Relaxed surfaces of AgBaAs (P63/mmc)

Miller indices refer to the conventional cell with roughly a = 4.6 Å, c = 8.8 Å. A slab's termination, or an adsorbate's site, needn't be the most stable one. Unless it was free, the lattice is the bulk crystal's, which may come from another functional.

A (10-12) slab (10 Ag, 10 As and 10 Ba atoms), relaxed in r2SCAN:
30
Lattice="4.6286 0 0 0 12.0541 0 0 0 28.7714" pbc="T T F"
Ag 2.314 0.486 8.082
As 0 6.881 8.116
Ba 2.314 9.142 8.22
Ba 0 3.47 8.535
As 0 0.017 8.873
Ag 2.314 5.911 8.875
Ag 0 10.121 10.766
As 2.314 4.048 10.874
Ba 2.314 0.645 11.45
Ba 0 6.703 11.39
As 2.314 9.327 11.839
Ag 0 3.2 11.91
Ag 2.314 7.528 13.837
As 0 1.472 13.926
Ba 2.314 4.056 14.386
Ba 0 10.083 14.386
As 0 6.64 14.845
Ag 2.314 0.584 14.934
Ag 0 4.912 16.862
As 2.314 10.84 16.932
Ba 2.314 7.467 17.322
Ba 0 1.409 17.381
As 2.314 4.064 17.897
Ag 0 10.045 18.006
Ag 2.314 2.201 19.897
As 0 8.095 19.898
Ba 0 4.642 20.237
Ba 2.314 11.024 20.551
As 0 1.231 20.656
Ag 2.314 7.627 20.69

A (11-24) slab (14 Ag, 14 As and 14 Ba atoms), relaxed in r2SCAN:
42
Lattice="8.017 0 0 0 12.9122 0 0 0 25.4803" pbc="T T F"
Ba 7.889 6.227 7.941
Ba 0.128 12.683 7.941
As 6.697 3.258 8.038
As 1.32 9.714 8.038
Ag 1.143 2.807 8.252
Ag 6.874 9.263 8.252
Ag 5.436 1.376 9.378
Ag 2.581 7.832 9.378
As 2.791 1.342 9.525
Ba 4.038 4.542 9.479
As 5.226 7.798 9.525
Ba 3.979 10.998 9.479
As 1.326 6.115 11.022
As 6.691 12.571 11.022
Ag 6.654 6.148 11.071
Ag 1.363 12.604 11.071
Ba 7.965 2.928 11.253
Ba 0.052 9.384 11.253
Ba 4.009 1.298 12.74
Ag 2.639 4.526 12.74
As 5.291 4.526 12.74
Ba 4.009 7.754 12.74
As 2.726 10.982 12.74
Ag 5.378 10.982 12.74
Ba 7.965 6.123 14.228
Ba 0.052 12.579 14.228
Ag 6.654 2.904 14.409
Ag 1.363 9.36 14.409
As 1.326 2.936 14.458
As 6.691 9.392 14.458
As 5.226 1.254 15.955
Ba 4.038 4.509 16.001
As 2.791 7.71 15.955
Ba 3.979 10.966 16.001
Ag 2.581 1.219 16.103
Ag 5.436 7.675 16.103
Ag 1.143 6.244 17.229
Ag 6.874 12.7 17.229
As 6.697 5.794 17.442
As 1.32 12.25 17.442
Ba 7.889 2.825 17.539
Ba 0.128 9.281 17.539

A (10-11) slab (16 Ag, 16 As and 16 Ba atoms), relaxed in r2SCAN:
48
Lattice="9.2572 0 0 2.3143 9.8537 0 0 0 30.4473" pbc="T T F"
Ba 9.257 4.155 8.255
Ag 2.338 1.314 8.525
Ag 6.872 1.357 8.514
As 4.609 0.697 9.333
As 9.237 1.122 9.38
Ba 4.658 8.02 9.675
Ba 9.26 8.163 9.827
As 2.243 5.676 10.066
As 7.023 5.663 10.07
Ag 4.629 5.041 11.103
Ag 9.263 5.082 11.41
Ba 2.368 2.537 11.602
Ba 6.893 2.541 11.616
Ag 6.93 9.698 11.849
Ag 2.331 9.77 11.808
As 4.614 9.19 13.021
As 9.272 9.219 13.047
Ba 2.349 6.583 13.373
Ba 6.911 6.572 13.381
As 4.628 3.99 13.696
As 9.259 3.953 13.78
Ag 2.337 3.443 14.958
Ag 6.92 3.453 14.968
Ba 4.63 0.843 15.23
Ba 9.256 0.857 15.217
Ag 4.606 8.111 15.489
Ag 9.28 8.102 15.479
As 6.941 7.601 16.668
As 2.315 7.564 16.752
Ba 4.594 4.971 17.074
Ba 9.29 4.983 17.067
As 6.929 2.335 17.4
As 2.329 2.364 17.426
Ag 4.612 1.784 18.64
Ag 9.27 1.856 18.598
Ba 4.575 9.017 18.845
Ba 9.308 9.013 18.832
Ag 6.937 6.472 19.038
Ag 2.313 6.514 19.344
As 4.7 5.878 20.382
As 9.177 5.891 20.377
Ba 6.94 3.391 20.621
Ba 2.285 3.534 20.772
As 4.649 0.579 21.067
As 9.277 1.004 21.114
Ag 7.014 0.344 21.933
Ag 2.291 0.386 21.922
Ba 6.943 7.4 22.193

A (10-13) slab (20 Ag, 20 As and 20 Ba atoms), relaxed in r2SCAN:
60
Lattice="9.2572 0 0 2.3143 15.0213 0 0 0 27.8105" pbc="T T F"
Ba 9.257 0.371 8.026
Ag 4.629 2.775 8.249
Ag 9.257 3.536 8.37
As 2.261 2.567 8.982
As 6.997 2.564 8.983
Ba 2.359 6.029 9.276
Ba 6.897 6.026 9.276
As 6.947 9.426 9.544
As 2.311 9.467 9.541
Ag 9.265 8.333 10.075
Ag 4.621 8.368 10.088
Ba 4.668 11.676 10.178
Ba 9.221 11.666 10.178
Ag 2.39 0.233 10.405
Ag 6.868 0.23 10.406
As 2.314 14.168 11.01
As 6.943 14.29 11.342
Ba 4.627 2.646 11.6
As 9.258 6.069 11.629
Ba 9.258 2.639 11.65
As 4.627 6.113 11.687
Ag 2.316 5.045 12.527
Ag 6.941 5.043 12.523
Ba 2.312 8.592 12.708
Ba 6.946 8.581 12.716
Ag 2.315 12.08 12.727
Ag 6.943 12.079 12.787
As 4.623 11.079 13.646
As 9.263 11.081 13.649
Ba 4.629 14.509 13.905
Ba 9.257 14.509 13.905
As 2.32 2.918 14.164
As 6.937 2.917 14.162
Ag 9.257 1.918 15.023
Ag 4.628 1.917 15.084
Ba 4.631 5.405 15.103
Ba 9.254 5.416 15.095
Ag 4.627 8.952 15.284
Ag 9.259 8.955 15.287
As 2.316 7.884 16.124
As 6.942 7.929 16.182
Ba 2.315 11.351 16.21
Ba 6.942 11.358 16.16
As 2.314 14.729 16.469
As 6.943 14.851 16.8
Ag 4.553 13.764 17.405
Ag 9.332 13.767 17.404
Ba 2.275 2.321 17.632
Ba 6.979 2.331 17.633
Ag 2.322 5.63 17.722
Ag 6.935 5.664 17.735
As 4.632 4.531 18.269
As 9.254 4.572 18.266
Ba 4.584 7.968 18.535
Ba 9.303 7.971 18.534
As 4.682 11.431 18.829
As 9.204 11.433 18.827
Ag 6.943 10.461 19.441
Ag 2.314 11.222 19.562
Ba 6.943 13.626 19.784
